Relaxed structures: In0.3125Al0.6875P/Al0.0625Ga0.9375As0.1875P0.8125 on GaAs(001)

Each layer is strained to the substrate's lattice, and an alloy is one quasirandom cell.

Bulk Al0.0625Ga0.9375As0.1875P0.8125, strained in its (001) plane (Al0.0625Ga0.9375As0.1875P0.8125), relaxed in r2SCAN+rVV10:
{"group": "Pm", "cell": {"a": 7.992, "b": 7.992, "c": 10.637, "beta": 90.0}, "sites": [["Al", "1a", 0.9932, 0, 0.0599], ["As", "1a", 0.2499, 0, 0.187], ["As", "1b", 0.25, 0.5, 0.1873], ["As", "1b", 0.2502, 0.5, 0.6874], ["Ga", "1a", 0.5012, 0, 0.5636], ["Ga", "1a", 0.5069, 0, 0.0604], ["Ga", "1a", 0.9987, 0, 0.5636], ["Ga", "1b", 0.506, 0.5, 0.0593], ["Ga", "1b", 0.5065, 0.5, 0.5604], ["Ga", "1b", 0.9936, 0.5, 0.5604], ["Ga", "1b", 0.994, 0.5, 0.0593], ["Ga", "2c", 0.2501, 0.2447, 0.8154], ["Ga", "2c", 0.2502, 0.2499, 0.319], ["Ga", "2c", 0.7498, 0.2492, 0.3117], ["Ga", "2c", 0.7499, 0.2498, 0.8103], ["P", "1a", 0.25, 0, 0.6875], ["P", "1a", 0.75, 0, 0.6874], ["P", "1a", 0.7501, 0, 0.1876], ["P", "1b", 0.7499, 0.5, 0.6875], ["P", "1b", 0.75, 0.5, 0.1876], ["P", "2c", 0.5026, 0.2493, 0.4387], ["P", "2c", 0.5027, 0.2491, 0.9364], ["P", "2c", 0.9972, 0.2493, 0.9365], ["P", "2c", 0.9975, 0.2492, 0.4387]]}

A superlattice of the two layers (17 Al, 5 As, 22 Ga, 9 In and 43 P atoms), relaxed in r2SCAN:
96
Lattice="7.9917 0 0 0 7.9917 0 0 0 32.5358" pbc="T T T"
In 0.018 4.01 0.742
Al 3.98 4.014 0.743
In 0.02 7.977 0.732
In 3.979 7.978 0.73
P 5.895 4.092 2.123
P 2.097 3.994 2.216
P 5.995 7.901 2.212
P 2 0.005 2.303
Al 5.979 5.978 3.536
Al 2.015 2.014 3.577
In 5.979 2.02 3.572
Al 2.015 5.98 3.561
P 4.014 5.992 4.877
P 7.975 5.979 4.853
P 0.097 2.007 4.977
P 3.898 1.999 5.003
Al 3.999 4.029 6.227
Al 7.988 4.026 6.223
Al 3.999 7.958 6.229
Al 7.988 7.957 6.225
P 1.998 4.108 7.483
P 2.007 7.882 7.506
P 5.981 0 7.573
P 5.993 3.995 7.551
In 2.018 2.013 8.891
Al 5.976 2.013 8.901
Al 2.013 5.98 8.89
Al 5.977 5.979 8.889
P 0.011 5.993 10.138
P 3.982 5.895 10.226
P 7.894 1.996 10.258
P 4.095 2.095 10.344
In 0.01 4.034 11.721
Al 3.993 4.032 11.709
In 0.012 7.951 11.721
In 3.988 7.955 11.712
P 5.892 4.122 13.105
P 2.104 4.001 13.178
P 5.993 7.872 13.207
P 2.003 0 13.282
Al 2.019 2.023 14.54
In 5.977 2.026 14.511
Al 2.018 5.973 14.544
Al 5.975 5.97 14.554
P 7.988 5.968 15.843
P 0.086 2.02 15.916
P 4.001 5.988 15.883
P 3.913 2.005 15.954
Ga 4.024 4.01 17.227
Ga 7.966 4.01 17.213
Ga 4.018 7.978 17.212
Al 7.965 7.977 17.166
P 6.003 -0.001 18.516
As 1.996 4.012 18.595
P 5.998 3.997 18.552
As 1.984 7.975 18.572
Ga 5.996 1.986 19.856
Ga 5.996 6.006 19.86
Ga 1.997 1.993 19.954
Ga 1.997 5.998 19.982
P 4.022 1.989 21.212
P 7.967 1.99 21.216
P 4.027 6.002 21.222
P 7.961 6.002 21.226
Ga 4.01 0.002 22.54
Ga 7.978 0.002 22.541
Ga 4.052 3.994 22.507
Ga 7.936 3.994 22.508
P 1.997 0 23.847
P 5.994 0.001 23.852
As 1.998 3.996 23.852
P 5.994 3.995 23.859
Ga 1.995 1.951 25.206
Ga 5.995 1.992 25.153
Ga 1.995 6.041 25.208
Ga 5.995 6 25.154
P 4.019 1.985 26.477
P 7.966 1.981 26.493
P 4.018 6.007 26.482
P 7.967 6.01 26.498
Ga 4.055 0.003 27.799
Al 7.93 0.002 27.827
Ga 4.046 3.993 27.763
Ga 7.94 3.993 27.773
As 2.015 0.008 29.147
As 2.001 3.987 29.104
P 5.988 3.993 29.127
P 5.973 0.002 29.187
Ga 2.02 2.017 30.536
Ga 5.971 2.02 30.483
Ga 2.019 5.974 30.499
Ga 5.971 5.97 30.471
P 0.004 5.988 31.731
P 7.983 2.003 31.765
P 3.989 5.89 31.825
P 4.006 2.101 31.86
